Relaxed structures from a DFT study of these cases:
- tetrakis(dimethylamido)hafnium adsorbed on a full inhibitor layer of aniline (bound by aniline + OH* → C6H6N* + H2O; 3.8 per nm²) on a disordered RuO2 layer on Ru(0001), with 3.8 OH per nm² (a model of ruthenium's native oxide)
- the reaction Hf(NMe2)4 → C8H23HfN4* + H* (by C-H scission; Hf(NMe2)4 = tetrakis(dimethylamido)hafnium) at a full inhibitor layer of aniline (bound by aniline + OH* → C6H6N* + H2O; 3.8 per nm²) on a disordered RuO2 layer on Ru(0001), with 3.8 OH per nm² (a model of ruthenium's native oxide)
- the reaction [C6H5N]H* + Hf(NMe2)4 → [C6H5N]Hf(NMe2)3* + HNMe2 (Hf(NMe2)4 = tetrakis(dimethylamido)hafnium) at a full inhibitor layer of aniline (bound by aniline + OH* → C6H6N* + H2O; 3.8 per nm²) on a disordered RuO2 layer on Ru(0001), with 3.8 OH per nm² (a model of ruthenium's native oxide)
- tetrakis(dimethylamido)hafnium adsorbed on a full inhibitor layer of aniline (bound by aniline + OH* → C6H6N* + H2O; 3.8 per nm²), less one molecule per cell, on a disordered RuO2 layer on Ru(0001), with 3.8 OH per nm² (a model of ruthenium's native oxide)
- the reaction [C6H5N]H* + Hf(NMe2)4 → [C6H5N]Hf(NMe2)3* + HNMe2 (Hf(NMe2)4 = tetrakis(dimethylamido)hafnium) at a full inhibitor layer of aniline (bound by aniline + OH* → C6H6N* + H2O; 3.8 per nm²), less one molecule per cell, on a disordered RuO2 layer on Ru(0001), with 3.8 OH per nm² (a model of ruthenium's native oxide)
- the reaction O-H* + Hf(NMe2)4 → O-Hf(NMe2)3* + HNMe2 (Hf(NMe2)4 = tetrakis(dimethylamido)hafnium) at a full inhibitor layer of aniline (bound by aniline + OH* → C6H6N* + H2O; 3.8 per nm²), less one molecule per cell, on a disordered RuO2 layer on Ru(0001), with 3.8 OH per nm² (a model of ruthenium's native oxide)
- the reaction Hf(NMe2)4 → C8H23HfN4* + H* (by C-H scission; Hf(NMe2)4 = tetrakis(dimethylamido)hafnium) at a full inhibitor layer of aniline (bound by aniline + OH* → C6H6N* + H2O; 3.8 per nm²), less one molecule per cell, on a disordered RuO2 layer on Ru(0001), with 3.8 OH per nm² (a model of ruthenium's native oxide)

They can include metastable forms and reference structures, such as a clean host or a free molecule. Learned potentials proposed many of the starting structures, and made any amorphous part.

A slab (C44H60HfN10O29Ru91, net moment 2.2 μB), relaxed in r2SCAN+rVV10 with the first 25 atoms held:
235
Lattice="13.485 0 0 -6.7425 11.6784 0 0 0 32.5" pbc="T T F"
Ru 1.348 0.779 6
Ru 4.045 0.779 6
Ru 6.742 0.779 6
Ru 9.439 0.779 6
Ru 12.136 0.779 6
Ru 0 3.114 6
Ru 2.697 3.114 6
Ru 5.394 3.114 6
Ru 8.091 3.114 6
Ru 10.788 3.114 6
Ru -1.349 5.45 6
Ru 1.348 5.45 6
Ru 4.045 5.45 6
Ru 6.742 5.45 6
Ru 9.439 5.45 6
Ru -2.697 7.786 6
Ru 0 7.786 6
Ru 2.697 7.786 6
Ru 5.394 7.786 6
Ru 8.091 7.786 6
Ru -4.046 10.121 6
Ru -1.349 10.121 6
Ru 1.348 10.121 6
Ru 4.045 10.121 6
Ru 6.742 10.121 6
Ru 5.378 1.556 8.044
Ru -1.352 3.9 8.037
Ru 1.34 3.897 8.02
Ru 4.032 3.9 8.044
Ru 6.742 3.873 8.036
Ru 9.425 3.879 8.012
Ru -2.677 6.229 8.026
Ru -0.023 6.247 8.033
Ru 2.724 6.241 8.044
Ru 8.085 6.249 8.046
Ru -1.356 8.567 8.045
Ru 1.356 8.57 8.033
Ru 6.744 8.557 8.03
Ru -5.378 10.916 8.041
Ru -2.706 10.906 8.038
Ru 0.005 1.541 8.074
Ru 8.1 1.545 8.077
Ru 10.797 1.535 8.058
Ru 2.679 1.562 8.078
Ru 5.404 6.226 8.061
Ru -4.043 8.552 8.059
Ru 4.081 8.589 8.087
Ru -0.003 10.894 8.053
Ru 2.712 10.873 8.078
Ru 5.392 10.916 8.07
Ru 9.448 5.439 10.029
Ru 1.336 5.521 10.018
Ru 6.68 0.756 10.117
Ru 5.45 3.07 10.104
Ru 10.705 3.057 10.053
Ru -0.048 3.186 10.068
Ru 2.574 3.165 10.143
Ru 6.781 5.369 10.086
Ru 4.09 5.468 10.133
Ru -2.699 7.726 10.109
Ru -0.019 7.806 10.101
Ru 2.772 7.794 10.11
Ru 1.251 10.043 10.129
Ru -3.967 10.073 10.119
Ru -1.304 10.15 10.129
Ru 6.818 10.214 10.055
Ru 1.328 0.819 10.188
Ru 9.461 0.828 10.176
Ru 12.181 0.85 10.215
Ru 4.03 0.872 10.162
Ru 8.091 3.017 10.187
Ru -1.311 5.455 10.189
Ru 5.425 7.704 10.186
Ru 8.157 7.784 10.162
Ru 4.232 10.075 10.287
O 2.576 10.757 11.4
O 9.471 2.386 11.607
O -0.715 4.241 11.759
O 9.529 5.097 11.929
O -2.912 9.843 11.889
O 6.498 0.754 12.039
O 1.147 6.035 11.979
O 4.016 1.387 12.082
O 2.218 3.41 12.107
O 6.91 4.854 12.096
O 2.941 7.971 12.093
O 1.32 1.003 12.239
O 12.008 1.244 12.171
O 4.047 5.354 12.246
O 5.616 7.464 12.157
O 8.387 7.616 12.207
Ru 6.814 8.967 12.248
O 5.062 10.012 12.234
Ru 4.151 3.34 12.299
Ru 6.478 11.447 12.389
Ru 6.654 2.744 12.454
Ru -3.89 11.56 12.45
Ru -0.319 7.425 12.61
Ru 1.591 9.346 12.626
Ru -2.166 5.449 12.737
Ru -3.049 7.991 12.687
Ru -0.933 10.49 12.718
O -5.457 10.331 12.926
Ru 0.856 4.48 13.119
Ru 8.222 5.78 13.252
Ru 5.704 5.903 13.344
Ru 2.597 6.409 13.261
O -1.41 8.688 13.506
Ru 9.103 2.977 13.572
O 5.385 3.807 13.715
O 10.932 3.784 13.665
O 0.662 10.588 13.688
H 7.722 0.856 13.776
O -0.545 5.798 13.775
O 1.199 7.822 13.807
O 0.12 2.981 13.917
O -3.437 6.457 13.857
H 4.391 7.955 13.988
N -2.534 11.28 14.014
N 7.479 1.804 14.093
Ru 11.977 2.113 14.142
O 10.12 1.529 14.158
H 4.586 0.499 14.321
N 12.571 0.119 14.412
N 4.278 7.014 14.376
H -4.447 9.386 14.365
H 4.961 11.259 14.414
H 3.035 4.126 14.492
O 7.017 6.675 14.486
O 8.318 4.299 14.559
N 2.271 4.801 14.582
C -3.632 9.357 15.081
C -2.694 10.397 15.107
H 1.233 1.384 15.29
C 7.209 1.713 15.483
C 6.646 11.387 15.479
H 5.785 3.303 15.596
H 10.669 4.718 15.644
H 8.61 0.097 15.681
H 0.563 6.519 15.749
H 2.86 8.826 15.668
C 1.012 0.479 15.847
C 4.155 7.113 15.788
C 1.82 4.782 15.92
H 5.494 9.616 15.906
H -4.355 7.589 16.025
N 11.911 2.353 16.052
C -3.616 8.38 16.072
C 7.912 0.737 16.206
C 6.314 2.548 16.156
H 5.409 5.426 16.215
C 6.347 10.221 16.194
C -1.801 10.481 16.178
H -1.078 11.287 16.208
C 3.377 8.139 16.333
H 3.001 3.048 16.389
C 0.901 5.72 16.396
H 12.415 1.607 16.529
C 10.475 4.251 16.598
C 4.78 6.202 16.636
C 2.271 3.763 16.763
C 1.779 0.099 16.939
C 11.099 3.032 16.919
C -2.672 8.418 17.084
C -1.783 9.491 17.147
H 2.64 0.696 17.216
H 9.093 5.749 17.218
C 7.127 9.848 17.279
C 6.106 2.385 17.52
C 9.607 4.838 17.502
C 7.724 0.612 17.573
C 0.418 5.604 17.69
C 3.233 8.251 17.707
C -5.272 10.629 17.661
H -2.639 7.63 17.826
H 6.881 8.945 17.828
H -1.052 9.551 17.947
H 5.39 3.027 18.024
H -0.308 6.325 18.048
C 4.623 6.316 18.011
C 1.788 3.663 18.058
H 2.619 9.046 18.116
H 1.55 11.548 18.122
C 6.811 1.426 18.237
C 10.881 2.479 18.202
H 11.367 1.544 18.454
C 0.85 4.577 18.525
H -4.646 10.324 18.492
C 3.852 7.337 18.554
H 2.143 2.868 18.703
C 9.37 4.266 18.75
H 5.114 5.601 18.662
H 5.38 11.221 18.877
C 10.031 3.09 19.1
H 4.202 0.063 19.203
H 8.455 7.306 19.16
H 6.655 1.315 19.304
H 8.675 4.729 19.439
H 2.662 0.861 19.543
H 0.088 1.578 19.522
H 0.459 4.491 19.532
H 3.728 7.417 19.628
H -3.735 8.317 19.818
C 3.547 0.426 20.011
C 5.354 11.007 19.956
H 9.86 2.635 20.07
C 8.901 7.688 20.093
H 5.246 9.924 20.058
H 6.257 7.252 20.419
H 4.45 11.481 20.371
H 4.088 1.235 20.529
C -0.029 1.223 20.558
H 9.287 6.817 20.646
N 6.547 11.466 20.627
H -1.719 10.026 20.842
N 7.949 8.442 20.873
N -3.573 11.044 20.915
H -0.886 1.759 20.994
H 0.865 1.539 21.113
C 6.82 7.634 21.285
Hf -5.433 10.386 21.445
C -2.42 10.464 21.571
H 7.137 6.766 21.883
H 6.127 8.218 21.901
H -1.861 11.207 22.16
H -2.719 9.662 22.255
N -5.662 10.38 23.479
H -0.172 0.381 23.601
H -4.503 8.645 23.727
C -5.014 9.403 24.328
C -6.418 11.338 24.255
H 6.288 10.848 24.86
H 0.966 0.221 24.952
H 7.744 8.878 24.967
H -4.269 9.862 24.996

A slab (C44H60HfN10O29Ru91, net moment 3.3 μB), relaxed in r2SCAN+rVV10 with the first 25 atoms held:
235
Lattice="13.485 0 0 -6.7425 11.6784 0 0 0 32.5" pbc="T T F"
Ru 1.348 0.779 6
Ru 4.045 0.779 6
Ru 6.742 0.779 6
Ru 9.439 0.779 6
Ru 12.136 0.779 6
Ru 0 3.114 6
Ru 2.697 3.114 6
Ru 5.394 3.114 6
Ru 8.091 3.114 6
Ru 10.788 3.114 6
Ru -1.349 5.45 6
Ru 1.348 5.45 6
Ru 4.045 5.45 6
Ru 6.742 5.45 6
Ru 9.439 5.45 6
Ru -2.697 7.786 6
Ru 0 7.786 6
Ru 2.697 7.786 6
Ru 5.394 7.786 6
Ru 8.091 7.786 6
Ru -4.046 10.121 6
Ru -1.349 10.121 6
Ru 1.348 10.121 6
Ru 4.045 10.121 6
Ru 6.742 10.121 6
Ru 5.379 1.556 8.044
Ru -1.352 3.901 8.038
Ru 1.34 3.898 8.02
Ru 4.032 3.901 8.044
Ru 6.742 3.873 8.036
Ru 9.425 3.879 8.012
Ru -2.677 6.229 8.026
Ru -0.023 6.248 8.034
Ru 2.725 6.242 8.044
Ru 8.085 6.249 8.046
Ru -1.355 8.567 8.046
Ru 1.356 8.57 8.033
Ru 6.744 8.556 8.03
Ru -5.377 10.917 8.042
Ru -2.706 10.906 8.038
Ru 0.006 1.541 8.073
Ru 8.1 1.545 8.076
Ru 10.797 1.535 8.058
Ru 2.679 1.562 8.077
Ru 5.404 6.226 8.061
Ru -4.043 8.552 8.059
Ru 4.08 8.589 8.088
Ru -0.003 10.895 8.052
Ru 2.712 10.873 8.078
Ru 5.392 10.915 8.069
Ru 9.448 5.438 10.03
Ru 1.335 5.522 10.019
Ru 6.68 0.755 10.118
Ru 5.446 3.069 10.103
Ru 10.705 3.057 10.051
Ru -0.047 3.185 10.068
Ru 2.576 3.163 10.141
Ru 6.781 5.368 10.086
Ru 4.09 5.468 10.132
Ru -2.699 7.726 10.11
Ru -0.019 7.806 10.102
Ru 2.772 7.794 10.113
Ru 1.252 10.043 10.129
Ru -3.964 10.073 10.121
Ru -1.302 10.15 10.126
Ru 6.817 10.21 10.054
Ru 1.326 0.819 10.189
Ru 9.461 0.827 10.175
Ru 4.03 0.869 10.16
Ru 12.18 0.851 10.211
Ru 8.092 3.02 10.184
Ru -1.307 5.457 10.19
Ru 5.424 7.704 10.188
Ru 8.156 7.785 10.161
Ru 4.23 10.076 10.287
O 2.574 10.757 11.404
O 9.467 2.385 11.611
O -0.725 4.243 11.756
O 9.529 5.098 11.931
O -2.915 9.84 11.895
O 6.495 0.745 12.039
O 1.144 6.032 11.979
O 4.016 1.381 12.08
O 2.22 3.404 12.103
O 6.91 4.849 12.095
O 2.941 7.967 12.097
O 1.32 1.003 12.241
O 12.005 1.248 12.162
O 4.047 5.347 12.246
O 5.614 7.466 12.16
O 8.386 7.618 12.206
Ru 6.812 8.969 12.248
O 5.061 10.015 12.23
Ru 4.152 3.331 12.3
Ru 6.48 11.451 12.385
Ru 6.652 2.733 12.452
Ru -3.891 11.556 12.451
Ru -0.322 7.424 12.615
Ru 1.59 9.342 12.627
Ru -2.169 5.453 12.741
Ru -3.052 7.988 12.687
Ru -0.94 10.48 12.724
O -5.46 10.331 12.933
Ru 0.856 4.473 13.115
Ru 8.219 5.782 13.251
Ru 5.703 5.9 13.338
Ru 2.598 6.403 13.261
O -1.419 8.682 13.519
Ru 9.107 2.963 13.566
O 5.389 3.792 13.713
O 10.929 3.791 13.673
O 0.655 10.578 13.694
H 7.718 0.839 13.769
O -0.544 5.794 13.776
O 1.2 7.815 13.808
O 0.117 2.976 13.903
O -3.443 6.461 13.864
H 4.392 7.946 14.027
N -2.535 11.282 14.02
N 7.484 1.789 14.086
Ru 11.97 2.111 14.141
O 10.125 1.527 14.181
H 4.586 0.506 14.311
H -4.408 9.349 14.348
N 12.538 0.111 14.39
N 4.279 6.993 14.385
H 4.915 11.272 14.351
H 3.041 4.111 14.464
O 8.307 4.289 14.537
O 7.02 6.682 14.478
N 2.272 4.779 14.571
C -3.635 9.374 15.11
C -2.717 10.431 15.135
H 1.215 1.283 15.378
C 7.232 1.707 15.48
C 6.556 11.335 15.477
H 5.814 3.301 15.599
H 10.486 4.585 15.625
H 8.621 0.078 15.669
H 2.738 8.655 15.741
H 0.506 6.412 15.77
C 4.152 7.036 15.8
H 5.324 9.602 15.81
C 0.928 0.382 15.913
C 1.836 4.729 15.913
N 11.964 2.359 16.048
H -4.375 7.633 16.09
C -3.656 8.442 16.142
C 7.94 0.731 16.2
C 6.354 2.554 16.158
H 5.52 5.425 16.168
C 6.183 10.17 16.154
C -1.88 10.579 16.245
H -1.171 11.397 16.274
H 3.09 3.036 16.353
C 0.887 5.626 16.409
C 3.301 7.982 16.38
H -0.949 1.65 16.505
C 10.521 4.237 16.645
C 4.835 6.136 16.614
C 2.338 3.721 16.741
C 11.285 3.099 16.969
C -5.124 11.643 17.043
C -2.78 8.555 17.21
C -1.91 9.644 17.267
C 6.889 9.753 17.269
H 2.48 0.531 17.377
H 9.209 5.751 17.363
C 6.173 2.41 17.528
C 7.781 0.626 17.572
C 9.824 4.901 17.637
C 0.433 5.486 17.711
C -5.513 10.496 17.731
C 3.137 8.019 17.756
H 6.582 8.848 17.779
H 5.467 3.058 18.036
C 1.886 3.6 18.046
C 4.66 6.178 17.991
H -2.786 7.813 18.001
H -0.319 6.173 18.084
H -1.232 9.76 18.106
H 1.611 11.562 18.118
C 6.889 1.457 18.244
H 2.457 8.742 18.192
C 11.366 2.702 18.325
C 0.925 4.478 18.535
H 11.974 1.84 18.578
H 5.199 5.475 18.616
C 3.814 7.116 18.57
H -4.961 10.165 18.602
H 2.287 2.819 18.682
C 9.896 4.492 18.968
H 4.204 10.36 18.96
H 8.095 7.275 19.069
H 5.631 11.357 19.219
H 6.755 1.363 19.315
C 10.684 3.39 19.305
H 0.559 4.377 19.55
H 2.787 0.658 19.637
H 3.678 7.138 19.644
H 6.443 7.585 19.635
H 9.344 5.024 19.733
C 4.732 10.969 19.708
H 10.826 0.146 19.96
H 0.562 1.783 19.97
C 7.462 7.382 19.966
H 10.755 3.065 20.337
H 7.46 6.405 20.477
H -3.473 8.14 20.529
C 2.691 0.267 20.661
H -3.534 10.983 20.689
N 7.931 8.434 20.835
H 3.281 9.09 20.927
N 5.082 10.196 20.884
C 0.59 1.376 20.992
N 1.309 0.119 21.054
H 3.23 0.959 21.325
H -0.449 1.248 21.32
C -4.222 8.166 21.337
Hf 7.012 10.114 21.531
H 1.046 2.14 21.64
C 3.904 9.723 21.577
H 9.313 7.201 21.864
H 3.269 10.556 21.917
H -3.909 8.938 22.051
H 4.179 9.134 22.455
H 6.473 7.902 23.418
N 6.993 9.935 23.559
H 0.809 0.213 24.059
C 6.662 8.667 24.178
C -6.191 10.949 24.545
H 7.48 8.3 24.817
H 5.764 8.741 24.809
H -5.341 10.657 25.182
H 6.44 11.133 25.214

A slab (C36H36N6O29Ru91, net moment 2.1 μB), relaxed in r2SCAN+rVV10 with the first 25 atoms held:
198
Lattice="13.485 0 0 -6.7425 11.6784 0 0 0 27.5" pbc="T T F"
Ru 1.348 0.779 6
Ru 4.045 0.779 6
Ru 6.742 0.779 6
Ru 9.439 0.779 6
Ru 12.136 0.779 6
Ru 0 3.114 6
Ru 2.697 3.114 6
Ru 5.394 3.114 6
Ru 8.091 3.114 6
Ru 10.788 3.114 6
Ru -1.349 5.45 6
Ru 1.348 5.45 6
Ru 4.045 5.45 6
Ru 6.742 5.45 6
Ru 9.439 5.45 6
Ru -2.697 7.786 6
Ru 0 7.786 6
Ru 2.697 7.786 6
Ru 5.394 7.786 6
Ru 8.091 7.786 6
Ru -4.046 10.121 6
Ru -1.349 10.121 6
Ru 1.348 10.121 6
Ru 4.045 10.121 6
Ru 6.742 10.121 6
Ru 5.378 1.556 8.044
Ru -1.352 3.901 8.038
Ru 1.339 3.897 8.02
Ru 4.032 3.9 8.044
Ru 6.743 3.873 8.037
Ru 9.425 3.879 8.013
Ru -2.678 6.229 8.026
Ru -0.024 6.247 8.034
Ru 2.724 6.241 8.044
Ru 8.085 6.248 8.047
Ru -1.356 8.567 8.045
Ru 1.355 8.57 8.033
Ru 6.744 8.556 8.029
Ru -5.377 10.917 8.041
Ru -2.706 10.907 8.038
Ru 0.005 1.541 8.075
Ru 8.1 1.546 8.077
Ru 10.797 1.535 8.058
Ru 2.679 1.562 8.078
Ru 5.404 6.226 8.061
Ru -4.044 8.552 8.059
Ru 4.081 8.589 8.086
Ru -0.003 10.895 8.052
Ru 2.713 10.873 8.077
Ru 5.392 10.916 8.069
Ru 9.448 5.438 10.032
Ru 1.335 5.522 10.018
Ru 6.68 0.756 10.118
Ru 5.449 3.07 10.103
Ru 10.706 3.056 10.053
Ru -0.048 3.187 10.069
Ru 2.573 3.165 10.142
Ru 6.781 5.37 10.087
Ru 4.09 5.469 10.133
Ru -2.7 7.726 10.108
Ru -0.021 7.807 10.1
Ru 2.771 7.795 10.108
Ru 1.252 10.043 10.128
Ru -3.965 10.074 10.118
Ru -1.303 10.15 10.126
Ru 6.818 10.214 10.054
Ru 1.328 0.82 10.19
Ru 9.461 0.828 10.175
Ru 12.181 0.849 10.214
Ru 4.029 0.872 10.163
Ru 8.092 3.018 10.188
Ru -1.31 5.456 10.189
Ru 5.425 7.705 10.186
Ru 8.157 7.784 10.162
Ru 4.232 10.075 10.286
O 2.576 10.76 11.401
O 9.475 2.381 11.61
O -0.721 4.246 11.758
O 9.529 5.095 11.934
O -2.918 9.839 11.892
O 6.497 0.754 12.039
O 1.142 6.04 11.977
O 4.015 1.389 12.082
O 2.219 3.415 12.105
O 6.907 4.857 12.098
O 2.94 7.977 12.09
O 1.323 1.007 12.241
O 12.006 1.242 12.169
O 4.046 5.357 12.245
O 5.616 7.466 12.158
O 8.386 7.617 12.207
Ru 6.815 8.969 12.247
O 5.064 10.014 12.232
Ru 4.149 3.343 12.299
Ru 6.483 11.448 12.386
Ru -3.887 11.559 12.45
Ru 6.653 2.745 12.451
Ru -0.327 7.431 12.614
Ru 1.589 9.351 12.625
Ru -2.167 5.454 12.747
Ru -3.052 7.988 12.684
Ru -0.942 10.484 12.721
O -5.455 10.33 12.927
Ru 0.856 4.485 13.119
Ru 8.218 5.784 13.255
Ru 5.701 5.905 13.345
Ru 2.595 6.414 13.257
O -1.422 8.688 13.519
Ru 9.112 2.976 13.562
O 5.383 3.804 13.716
O 10.941 3.783 13.666
O 0.654 10.588 13.69
H 7.719 0.856 13.774
O -0.543 5.802 13.778
O 1.197 7.827 13.804
O 0.13 2.983 13.91
O -3.444 6.466 13.864
H 4.392 7.96 13.985
N -2.53 11.282 14.016
N 7.487 1.808 14.086
Ru 11.983 2.112 14.142
O 10.123 1.545 14.192
H 4.593 0.505 14.308
N 12.577 0.115 14.404
N 4.273 7.019 14.372
H -4.428 9.377 14.363
H 4.96 11.267 14.405
H 3.024 4.135 14.51
O 8.326 4.299 14.549
O 7.013 6.676 14.49
N 2.262 4.814 14.585
C -3.65 9.392 15.12
C -2.711 10.429 15.132
H 1.317 1.29 15.218
C 7.239 1.739 15.48
C 6.622 11.399 15.499
H 5.891 3.392 15.599
H 2.859 8.852 15.632
H 8.571 0.064 15.671
H 10.525 4.576 15.658
H 0.616 6.6 15.74
C 1.026 0.448 15.839
C 4.124 7.119 15.78
C 1.78 4.8 15.913
H 5.349 9.744 16.027
N 11.978 2.346 16.056
H -4.421 7.673 16.118
C 7.921 0.746 16.202
C 6.404 2.628 16.16
H 5.34 5.412 16.233
C -3.684 8.466 16.157
C -1.852 10.557 16.227
H -1.121 11.357 16.243
C 3.346 8.154 16.308
C 6.231 10.317 16.294
H 2.858 3.001 16.38
C 0.895 5.774 16.38
H -0.91 1.655 16.507
C 4.712 6.196 16.641
C 2.154 3.743 16.748
C 10.478 4.169 16.657
C 1.732 0.119 16.988
C 11.221 3.015 16.971
C -2.794 8.564 17.216
H 2.616 0.687 17.254
C -1.892 9.626 17.252
H 9.116 5.648 17.354
C 6.948 9.993 17.436
C 6.236 2.507 17.533
C 7.774 0.664 17.577
C 9.706 4.78 17.627
C 0.37 5.659 17.658
C 3.161 8.26 17.677
C -5.42 10.741 17.795
H 5.568 3.192 18.043
C 1.623 3.64 18.024
C 4.514 6.305 18.012
H -0.33 6.409 18.008
H -2.812 7.83 18.013
H 6.626 9.153 18.041
H 2.546 9.061 18.072
H -1.198 9.727 18.08
H 1.585 11.589 18.126
C 6.924 1.536 18.25
C 11.199 2.538 18.304
C 0.722 4.595 18.483
C 3.741 7.333 18.537
H 11.783 1.657 18.552
H 1.907 2.808 18.658
H 4.974 5.581 18.675
H -4.857 10.489 18.684
C 9.675 4.292 18.931
H 6.804 1.461 19.324
C 10.438 3.172 19.264
H 0.293 4.508 19.473
H 3.586 7.408 19.607
H 9.063 4.777 19.682
H 10.427 2.788 20.278

A slab (C44H60HfN10O29Ru91, net moment 0.1 μB), relaxed in r2SCAN+rVV10 with the first 25 atoms held:
235
Lattice="13.485 0 0 -6.7425 11.6784 0 0 0 32.5" pbc="T T F"
Ru 1.348 0.779 6
Ru 4.045 0.779 6
Ru 6.742 0.779 6
Ru 9.439 0.779 6
Ru 12.136 0.779 6
Ru 0 3.114 6
Ru 2.697 3.114 6
Ru 5.394 3.114 6
Ru 8.091 3.114 6
Ru 10.788 3.114 6
Ru -1.349 5.45 6
Ru 1.348 5.45 6
Ru 4.045 5.45 6
Ru 6.742 5.45 6
Ru 9.439 5.45 6
Ru -2.697 7.786 6
Ru 0 7.786 6
Ru 2.697 7.786 6
Ru 5.394 7.786 6
Ru 8.091 7.786 6
Ru -4.046 10.121 6
Ru -1.349 10.121 6
Ru 1.348 10.121 6
Ru 4.045 10.121 6
Ru 6.742 10.121 6
Ru 5.381 1.555 8.046
Ru -1.351 3.9 8.04
Ru 1.341 3.896 8.025
Ru 4.032 3.899 8.044
Ru 6.74 3.869 8.038
Ru 9.425 3.876 8.012
Ru -2.675 6.227 8.023
Ru -0.022 6.246 8.038
Ru 2.721 6.242 8.046
Ru 8.085 6.248 8.04
Ru -1.353 8.564 8.043
Ru 1.355 8.571 8.033
Ru 6.743 8.559 8.03
Ru -5.376 10.915 8.045
Ru -2.708 10.908 8.035
Ru 0.005 1.54 8.076
Ru 8.1 1.543 8.08
Ru 10.798 1.534 8.06
Ru 2.685 1.564 8.086
Ru 5.402 6.227 8.057
Ru -4.043 8.552 8.051
Ru 4.078 8.589 8.083
Ru 0.002 10.9 8.05
Ru 2.713 10.872 8.073
Ru 5.394 10.916 8.071
Ru 9.448 5.44 10.021
Ru 1.338 5.519 10.025
Ru 6.688 0.75 10.129
Ru 5.444 3.065 10.11
Ru 10.705 3.056 10.055
Ru -0.048 3.186 10.072
Ru 6.782 5.37 10.076
Ru 4.087 5.468 10.131
Ru -2.697 7.727 10.094
Ru -0.021 7.811 10.105
Ru 2.768 7.797 10.11
Ru 1.253 10.047 10.129
Ru -3.978 10.079 10.113
Ru -1.305 10.136 10.101
Ru 6.817 10.243 10.065
Ru 1.336 0.82 10.19
Ru 9.462 0.822 10.182
Ru 12.192 0.842 10.232
Ru 4.038 0.87 10.177
Ru 8.091 3.01 10.188
Ru 2.581 3.17 10.156
Ru -1.313 5.452 10.192
Ru 5.418 7.703 10.179
Ru 8.161 7.78 10.151
Ru 4.229 10.071 10.292
O 2.584 10.769 11.4
O 9.472 2.362 11.61
O -0.704 4.244 11.766
O 9.536 5.097 11.918
O -2.805 9.821 11.856
O 1.149 6.045 11.995
O 6.559 0.705 12.065
O 4.035 1.372 12.102
O 2.213 3.411 12.125
O 6.93 4.831 12.07
O 5.607 7.463 12.142
O 2.939 7.966 12.098
O 1.328 1 12.234
O 11.998 1.224 12.192
O 8.404 7.616 12.186
Ru 6.814 8.959 12.238
Ru 4.139 3.333 12.32
O 4.038 5.35 12.254
O 5.064 10.003 12.252
Ru 6.481 11.437 12.399
Ru -3.888 11.529 12.41
Ru 6.654 2.73 12.451
Ru -0.31 7.428 12.625
Ru 1.615 9.323 12.611
Ru -2.17 5.439 12.746
Ru -3.03 7.971 12.668
Ru -0.957 10.424 12.692
O -5.439 10.314 12.9
Ru 0.844 4.489 13.138
Ru 8.232 5.778 13.23
Ru 5.72 5.884 13.298
Ru 2.596 6.412 13.286
Ru 9.069 2.917 13.573
O 10.899 3.755 13.63
O -1.412 8.672 13.552
O 5.422 3.81 13.708
O -0.555 5.797 13.79
O 0.102 3.004 13.926
O -3.443 6.464 13.861
O 1.206 7.852 13.851
O 0.648 10.602 13.908
H 7.522 0.873 13.986
N -2.52 11.219 14
Ru 11.952 2.124 14.135
H 4.44 7.923 14.074
O 10.106 1.497 14.243
N 7.384 1.874 14.176
H 4.624 0.433 14.282
O 7.029 6.69 14.438
N 4.32 6.962 14.406
H -4.492 9.446 14.371
N 12.708 0.175 14.474
O 8.342 4.302 14.531
H 1.62 1.288 14.647
H 2.963 4.148 14.607
N 2.217 4.846 14.634
H 0.408 10.009 14.639
H 5.144 11.269 14.627
C -3.718 9.407 15.127
C -2.697 10.364 15.111
H 4.899 2.146 15.26
C 0.127 0.03 15.537
C 1.362 0.687 15.512
C 7.024 2.057 15.55
H 10.394 4.584 15.63
H 0.502 6.679 15.626
H 2.039 9.333 15.746
C 4.551 6.934 15.794
H 4.846 4.807 15.902
C 1.711 4.931 15.947
C 5.702 2.149 15.988
H 4.42 9.05 15.973
H 2.923 11.38 15.999
N 11.997 2.45 16.078
H 8.866 7.758 16.131
H 9.072 2.091 16.164
C -3.815 8.486 16.163
C -1.787 10.393 16.175
H -1 11.144 16.185
C 0.809 5.926 16.337
H 3.193 1.05 16.545
H -0.806 1.842 16.52
C 8.046 2.126 16.504
C 4.844 5.739 16.456
C 4.628 8.129 16.508
C 2.22 0.579 16.594
H 2.766 3.178 16.55
C 10.55 4.331 16.667
H 5.562 10.49 16.713
C 6.525 10.981 16.682
H 0.609 9.213 16.81
C 1.701 9.223 16.778
C 2.081 3.953 16.87
C 11.389 3.248 16.999
H 2.059 8.262 17.15
C 2.801 11.295 17.084
C -2.893 8.497 17.197
C -1.888 9.461 17.198
C 5.423 2.313 17.341
H 9.239 5.85 17.358
C 0.285 5.91 17.622
N 2.209 10.3 17.63
H 9.946 0.415 17.703
H 4.395 2.41 17.672
C 9.92 5.061 17.658
C -4.864 11.527 17.726
C 5.239 5.758 17.783
C 5.017 8.146 17.84
C -6.096 10.887 17.764
C 7.764 2.304 17.85
H -0.454 6.657 17.896
H -2.946 7.76 17.989
H -1.161 9.475 18.003
C 1.57 3.954 18.158
C 6.447 2.403 18.275
H 5.509 4.827 18.264
C 11.602 2.987 18.376
H 5.099 9.089 18.369
H 8.587 2.41 18.55
C 0.664 4.936 18.54
C 5.339 6.957 18.481
H -1.184 2.198 18.644
H 7.107 10.294 18.627
H -4.167 11.435 18.55
H 1.863 3.172 18.851
C 10.131 4.793 19.011
H 6.216 2.579 19.321
H -1.674 11.105 19.338
C 10.994 3.753 19.356
H 1.436 7.576 19.355
H 0.23 4.925 19.533
H 5.694 6.961 19.505
H 6.579 0.276 19.604
H 2.973 6.759 19.563
H 9.633 5.377 19.777
Hf 1.828 10.147 19.841
H 11.093 1.011 20.018
H 4.354 10.924 20.028
C -0.83 11.195 20.033
C 2.226 7.362 20.091
H -1.842 8.707 20.051
N -0.131 9.929 20.2
H 11.2 3.541 20.402
C 10.739 0.135 20.57
N 2.789 8.593 20.625
N 9.285 0.13 20.68
C -0.989 8.885 20.718
H -0.439 7.95 20.826
H 9.05 2.218 20.86
H 1.764 6.748 20.876
H -1.207 11.581 20.99
H 4.654 7.81 21.213
C 8.777 1.29 21.378
H 7.69 1.243 21.451
H 11.223 0.122 21.556
C 3.808 8.373 21.623
H -1.394 9.162 21.701
H 4.179 9.324 22.007
H 9.182 1.346 22.397
H 3.41 7.797 22.47
